Relaxed surfaces of Mn3Co4Ge (I4/mmm)

Miller indices refer to the conventional cell with roughly a = 4.0 Å, c = 11.4 Å. A slab's termination, or an adsorbate's site, needn't be the most stable one. Unless it was free, the lattice is the bulk crystal's, which may come from another functional.

A (001) slab (8 Co, 2 Ge and 6 Mn atoms, net moment 30.4 μB), relaxed in r2SCAN with the first 8 atoms held:
16
Lattice="4.0161 0 0 0 4.0161 0 0 0 24.2454" pbc="T T F"
Mn 0 0 10.001
Mn 2.008 2.008 9.977
Co 2.008 0 11.408
Co 0 2.008 11.408
Ge 0 0 12.838
Mn 2.008 2.008 12.838
Co 2.008 0 14.268
Co 0 2.008 14.268
Mn 0 0 7.083
Ge 2.008 2.008 7.226
Co 2.008 0 8.52
Co 0 2.008 8.52
Mn 0 0 15.703
Mn 2.008 2.008 15.708
Co 2.008 0 17.272
Co 0 2.008 17.272

A (114) slab (24 Co, 6 Ge and 18 Mn atoms, net moment 90.2 μB), relaxed in r2SCAN:
48
Lattice="5.6796 0 0 2.8398 8.0451 0 0 0 24.353" pbc="T T F"
Co 1.464 0.052 7.091
Co 4.216 0.052 7.091
Co 1.468 4.011 7.086
Co 4.212 4.011 7.086
Mn 5.68 6.017 7.148
Ge 2.84 2.031 7.225
Mn 5.68 2.035 7.177
Mn 2.84 6.101 7.171
Mn 2.84 0.014 9.146
Mn 2.84 4.041 9.138
Mn 5.68 4.06 9.123
Co 4.254 6.061 9.143
Co 7.105 6.061 9.143
Ge 5.68 0.025 9.163
Co 1.419 2.033 9.171
Co 4.26 2.033 9.171
Co 1.422 0.033 11.171
Co 4.257 0.033 11.171
Mn 5.68 2.037 11.175
Mn 2.84 2.056 11.187
Co 4.263 4.053 11.159
Co 7.096 4.053 11.159
Mn 2.84 6.063 11.175
Ge 5.68 6.062 11.175
Mn 2.84 0.027 13.166
Mn 5.68 0.046 13.178
Co 1.422 2.049 13.183
Co 4.257 2.049 13.183
Ge 2.84 4.065 13.178
Mn 5.68 4.064 13.178
Co 4.256 6.075 13.194
Co 7.103 6.075 13.194
Co 1.419 0.049 15.182
Co 4.26 0.049 15.182
Mn 2.84 2.068 15.207
Ge 5.68 2.057 15.19
Co 4.265 4.066 15.21
Co 7.094 4.066 15.21
Mn 2.84 6.068 15.23
Mn 5.68 6.086 15.215
Ge 2.84 0.051 17.128
Mn 5.68 0.047 17.177
Mn 5.68 4.026 17.182
Mn 2.84 4.11 17.205
Co 1.464 2.03 17.262
Co 4.216 2.03 17.262
Co 4.308 6.116 17.267
Co 7.052 6.116 17.267

A (100) slab (24 Co, 6 Ge and 18 Mn atoms, net moment 90.1 μB), relaxed in r2SCAN:
48
Lattice="4.0161 0 0 0 11.3957 0 0 0 24.3202" pbc="T T F"
Co 0 4.25 7.041
Co 0 7.146 7.041
Co 0 1.35 7.108
Co 0 10.045 7.108
Ge 2.008 0 7.204
Mn 2.008 2.782 7.155
Mn 2.008 5.698 7.17
Mn 2.008 8.614 7.155
Mn 0 2.86 9.111
Co 2.008 4.266 9.129
Ge 0 5.698 9.148
Co 2.008 7.13 9.129
Mn 0 8.536 9.111
Mn 0 0 9.163
Co 2.008 1.423 9.158
Co 2.008 9.973 9.158
Co 0 4.266 11.144
Co 0 7.13 11.144
Ge 2.008 0 11.178
Co 0 1.431 11.158
Mn 2.008 2.839 11.159
Mn 2.008 5.698 11.151
Mn 2.008 8.557 11.159
Co 0 9.964 11.158
Ge 0 5.698 13.142
Mn 0 0 13.169
Co 2.008 1.432 13.176
Mn 0 2.859 13.161
Co 2.008 4.266 13.163
Co 2.008 7.129 13.163
Mn 0 8.537 13.161
Co 2.008 9.963 13.176
Ge 2.008 0 15.172
Co 0 1.432 15.191
Mn 2.008 2.838 15.209
Co 0 4.275 15.162
Mn 2.008 5.698 15.157
Co 0 7.121 15.162
Mn 2.008 8.558 15.209
Co 0 9.964 15.191
Mn 0 0 17.15
Ge 0 5.698 17.116
Mn 0 2.916 17.166
Co 2.008 4.347 17.212
Co 2.008 7.048 17.212
Mn 0 8.479 17.166
Co 2.008 1.448 17.279
Co 2.008 9.947 17.279

A (116) slab (28 Co, 7 Ge and 21 Mn atoms, net moment 107.7 μB), relaxed in r2SCAN with the first 20 atoms held:
56
Lattice="5.6796 0 0 0 10.2491 0 0 0 24.9316" pbc="T T F"
Co 1.42 7.504 10.697
Co 4.26 7.504 10.697
Mn 0 9.466 11.077
Mn 2.84 9.479 11.097
Co 1.42 1.192 11.477
Co 4.26 1.192 11.477
Ge 0 3.168 11.876
Mn 2.84 3.168 11.876
Co 1.42 5.143 12.276
Co 4.26 5.143 12.276
Mn 0 7.119 12.675
Mn 2.84 7.105 12.656
Co 1.42 9.081 13.055
Co 4.26 9.081 13.055
Mn 0 0.807 13.455
Ge 2.84 0.807 13.455
Co 1.42 2.782 13.854
Co 4.26 2.782 13.854
Mn 0 4.745 14.234
Mn 2.84 4.758 14.254
Mn 0 10.146 7.136
Ge 2.84 10.238 7.219
Co 1.445 1.912 7.461
Co 4.234 1.912 7.461
Mn 0 3.91 7.914
Mn 2.84 3.958 7.948
Co 1.392 5.966 8.261
Co 4.288 5.966 8.261
Mn 2.84 7.905 8.711
Ge 0 7.891 8.788
Co 1.415 9.841 9.102
Co 4.265 9.841 9.102
Mn 0 1.594 9.472
Mn 2.84 1.58 9.484
Co 1.422 3.562 9.881
Co 4.257 3.562 9.881
Mn 0 5.529 10.279
Ge 2.84 5.538 10.298
Co 1.421 6.736 14.65
Co 4.259 6.736 14.65
Ge 0 8.701 15.045
Mn 2.84 8.711 15.067
Co 1.408 0.423 15.45
Co 4.272 0.423 15.45
Mn 0 2.414 15.788
Mn 2.84 2.362 15.773
Co 1.491 4.312 16.329
Co 4.189 4.312 16.329
Mn 0 6.328 16.612
Ge 2.84 6.356 16.586
Co 1.448 8.318 17.069
Co 4.232 8.318 17.069
Mn 0 0.134 17.434
Mn 2.84 0.163 17.444
Co 1.413 2.36 17.74
Co 4.267 2.36 17.74

A (112) slab (40 Co, 10 Ge and 30 Mn atoms, net moment 152.4 μB), relaxed in r2SCAN:
80
Lattice="5.6796 0 0 0 12.7326 0 0 0 26.9986" pbc="T T F"
Mn 0 7.683 7.141
Mn 2.84 7.801 7.158
Co 1.463 5.734 7.699
Co 4.216 5.734 7.699
Co 1.363 12.394 7.825
Co 4.316 12.394 7.825
Mn 0 3.822 8.391
Ge 2.84 3.844 8.415
Mn 0 10.281 8.354
Ge 2.84 10.272 8.418
Co 1.516 1.824 8.913
Co 4.164 1.824 8.913
Co 1.423 8.35 9.009
Co 4.256 8.35 9.009
Mn 0 6.398 9.62
Mn 2.84 6.391 9.641
Mn 0 0.055 9.749
Mn 2.84 12.694 9.745
Co 1.422 4.477 10.285
Co 4.258 4.477 10.285
Co 1.408 10.846 10.328
Co 4.272 10.846 10.328
Ge 0 2.567 10.947
Mn 2.84 2.557 10.93
Ge 0 8.925 10.97
Mn 2.84 8.942 10.962
Co 1.42 0.663 11.612
Co 4.26 0.663 11.612
Co 1.415 7.026 11.568
Co 4.265 7.026 11.568
Mn 0 5.111 12.202
Mn 2.84 5.135 12.21
Mn 0 11.467 12.248
Mn 2.84 11.489 12.256
Co 1.421 3.21 12.843
Co 4.259 3.21 12.843
Co 1.422 9.574 12.88
Co 4.257 9.574 12.88
Mn 0 1.299 13.499
Ge 2.84 1.299 13.499
Mn 0 7.666 13.499
Ge 2.84 7.666 13.499
Co 1.422 5.757 14.118
Co 4.257 5.757 14.118
Co 1.421 12.121 14.156
Co 4.259 12.121 14.156
Mn 2.84 3.843 14.743
Mn 0 3.864 14.75
Mn 0 10.22 14.797
Mn 2.84 10.196 14.788
Co 1.42 1.936 15.387
Co 4.26 1.936 15.387
Co 1.415 8.306 15.431
Co 4.265 8.306 15.431
Ge 0 6.406 16.029
Mn 2.84 6.389 16.037
Ge 0 0.032 16.051
Mn 2.84 0.041 16.069
Co 1.408 4.485 16.671
Co 4.272 4.485 16.671
Co 1.422 10.854 16.714
Co 4.258 10.854 16.714
Mn 0 2.544 17.25
Mn 2.84 2.637 17.254
Mn 0 8.934 17.379
Mn 2.84 8.94 17.357
Co 1.423 6.981 17.99
Co 4.256 6.981 17.99
Co 1.516 0.775 18.086
Co 4.164 0.775 18.086
Mn 0 5.051 18.644
Ge 2.84 5.059 18.581
Mn 0 11.51 18.608
Ge 2.84 11.487 18.583
Co 1.363 2.937 19.173
Co 4.316 2.937 19.173
Co 1.463 9.597 19.3
Co 4.216 9.597 19.3
Mn 2.84 7.53 19.841
Mn 0 7.649 19.858

A (110) slab (16 Co, 4 Ge and 12 Mn atoms, net moment 61.9 μB), relaxed in r2SCAN with the first 16 atoms held:
32
Lattice="5.6796 0 0 -2.8398 5.6978 0 0 0 24.2193" pbc="T T F"
Ge 0 0 9.98
Mn 2.84 0 9.98
Mn 0 2.837 9.98
Mn 2.84 2.861 9.98
Co 1.42 1.43 11.4
Co 4.26 1.43 11.4
Co -1.42 4.268 11.4
Co 1.42 4.268 11.4
Mn 0 0 12.82
Ge 2.84 0 12.82
Mn 2.84 2.837 12.82
Mn 0 2.861 12.82
Co 1.42 1.43 14.239
Co 4.26 1.43 14.239
Co -1.42 4.268 14.239
Co 1.42 4.268 14.239
Mn 0 0 7.068
Mn 2.84 2.782 7.086
Mn 0 2.916 7.086
Ge 2.84 0 7.267
Co 1.403 1.431 8.515
Co 4.276 1.431 8.515
Co -1.436 4.267 8.515
Co 1.436 4.267 8.515
Mn 0 2.796 15.637
Mn 2.84 2.902 15.637
Ge 0 0 15.668
Mn 2.84 0 15.687
Co 1.573 1.581 17.171
Co 4.107 1.581 17.171
Co -1.267 4.117 17.171
Co 1.267 4.117 17.171

A (105) slab (48 Co, 12 Ge and 36 Mn atoms, net moment 181.9 μB), relaxed in r2SCAN:
96
Lattice="8.0321 0 0 -2.008 11.5443 0 0 0 26.1731" pbc="T T F"
Ge -0.002 2.745 7.271
Co 4.011 4.804 7.434
Co -0.003 5.096 7.366
Mn -0.003 7.633 7.581
Mn 4 7.556 7.555
Co 0.019 10.077 7.934
Co 4.019 9.986 7.984
Mn 6.06 1.02 8.105
Mn 1.981 1.056 8.1
Co 5.945 3.54 8.281
Co 2.079 3.56 8.286
Mn 2.006 5.975 8.624
Mn 6.016 5.964 8.618
Co 5.986 8.505 8.745
Co 2.033 8.511 8.76
Ge 1.999 10.904 9.114
Ge 6.049 10.859 9.158
Co 4.021 1.776 9.295
Co 0.002 1.726 9.379
Mn -0.003 4.198 9.59
Mn 4.016 4.197 9.688
Co -0.007 6.659 9.834
Co 4.015 6.653 9.846
Mn 0.002 9.094 10.102
Mn 4.012 9.075 10.149
Co 2.01 0.026 10.341
Co 6.029 0.005 10.346
Mn 2.021 2.49 10.591
Mn 6.014 2.481 10.592
Co 1.996 4.937 10.851
Co 6.032 4.932 10.851
Ge 2.001 7.382 11.094
Ge 6.026 7.375 11.097
Co 2.005 9.818 11.347
Co 6.027 9.805 11.359
Mn -0.001 0.706 11.609
Mn 4.021 0.723 11.568
Co 0 3.169 11.833
Co 4.017 3.171 11.862
Mn -0.002 5.624 12.1
Mn 4.015 5.625 12.098
Co -0.002 8.076 12.337
Co 4.016 8.063 12.362
Mn 0.001 10.536 12.594
Mn 4.016 10.528 12.604
Co 2.012 1.432 12.829
Co 6.024 1.428 12.832
Ge 1.994 3.88 13.086
Ge 6.038 3.876 13.088
Co 2.008 6.328 13.341
Co 6.02 6.324 13.344
Mn 2.008 8.772 13.569
Mn 6.023 8.765 13.579
Co 2.008 11.237 13.811
Co 6.026 11.225 13.836
Mn 0.002 2.133 14.073
Mn 4.017 2.131 14.075
Co 0 4.587 14.34
Co 4.015 4.585 14.311
Mn 0.001 7.05 14.564
Mn 4.011 7.034 14.605
Co -0.003 9.496 14.815
Co 4.019 9.482 14.826
Ge 2.006 0.382 15.077
Ge 6.031 0.374 15.079
Co 2 2.824 15.322
Co 6.036 2.819 15.322
Mn 2.018 5.275 15.581
Mn 6.011 5.266 15.582
Co 6.022 7.731 15.832
Co 2.003 7.751 15.827
Mn 2.012 10.225 16.024
Mn 6.022 10.207 16.071
Co 0.007 1.097 16.339
Co 4.018 1.104 16.328
Mn 4.016 3.559 16.485
Mn 0.003 3.558 16.583
Co -0.002 6.031 16.794
Co 4.011 5.98 16.878
Ge -0.025 8.441 17.016
Ge 4.025 8.396 17.059
Co 0.038 10.796 17.428
Co 3.991 10.79 17.413
Mn 6.026 1.781 17.549
Mn 2.016 1.792 17.555
Co 2.087 4.216 17.892
Co 5.954 4.196 17.887
Mn 1.972 6.736 18.068
Mn 6.051 6.7 18.073
Co 6.005 9.223 18.239
Co 2.005 9.315 18.189
Mn 0.003 0.123 18.592
Mn 4.032 0.2 18.619
Co 4.021 2.952 18.74
Co 0.003 2.661 18.807
Ge 0.002 5.011 18.902

A (001) slab (32 Co, 8 Ge and 24 Mn atoms, net moment 123.2 μB), relaxed in r2SCAN:
64
Lattice="5.6796 0 0 0 11.3592 0 0 0 25.6757" pbc="T T F"
Mn 2.84 2.879 7.123
Mn 0 11.32 7.123
Ge 0 2.881 7.223
Ge 2.84 11.317 7.223
Co 1.42 7.099 8.402
Co 4.26 7.099 8.402
Co 1.42 1.42 8.494
Co 4.26 1.42 8.494
Co 1.327 4.471 8.468
Co 4.353 4.471 8.468
Co 1.513 9.728 8.468
Co 4.166 9.728 8.468
Mn 0 2.891 9.936
Mn 2.84 2.91 9.924
Mn 0 11.289 9.924
Mn 2.84 11.308 9.936
Mn 2.84 5.721 10.006
Mn 0 8.478 10.006
Mn 0 5.737 10.062
Mn 2.84 8.461 10.062
Co 1.42 1.42 11.33
Co 4.26 1.42 11.33
Co 1.423 4.286 11.406
Co 4.257 4.286 11.406
Co 1.417 9.913 11.406
Co 4.263 9.913 11.406
Co 1.42 7.099 11.486
Co 4.26 7.099 11.486
Ge 0 0.003 12.772
Mn 2.84 0 12.788
Mn 0 2.839 12.788
Ge 2.84 2.837 12.772
Ge 0 5.683 12.903
Mn 2.84 5.68 12.888
Mn 0 8.519 12.888
Ge 2.84 8.516 12.903
Co 1.42 1.42 14.19
Co 4.26 1.42 14.19
Co 1.417 4.233 14.269
Co 4.263 4.233 14.269
Co 1.42 7.099 14.345
Co 4.26 7.099 14.345
Co 1.423 9.966 14.269
Co 4.257 9.966 14.269
Mn 0 0.058 15.614
Mn 2.84 2.782 15.614
Mn 2.84 0.041 15.669
Mn 0 2.799 15.669
Mn 2.84 5.629 15.74
Mn 0 8.57 15.74
Mn 0 5.609 15.751
Mn 2.84 8.59 15.751
Co 1.513 4.049 17.208
Co 4.166 4.049 17.208
Co 1.42 7.099 17.182
Co 4.26 7.099 17.182
Co 1.327 10.15 17.208
Co 4.353 10.15 17.208
Co 1.42 1.42 17.273
Co 4.26 1.42 17.273
Ge 2.84 5.638 18.453
Ge 0 8.561 18.453
Mn 0 5.64 18.553
Mn 2.84 8.559 18.553
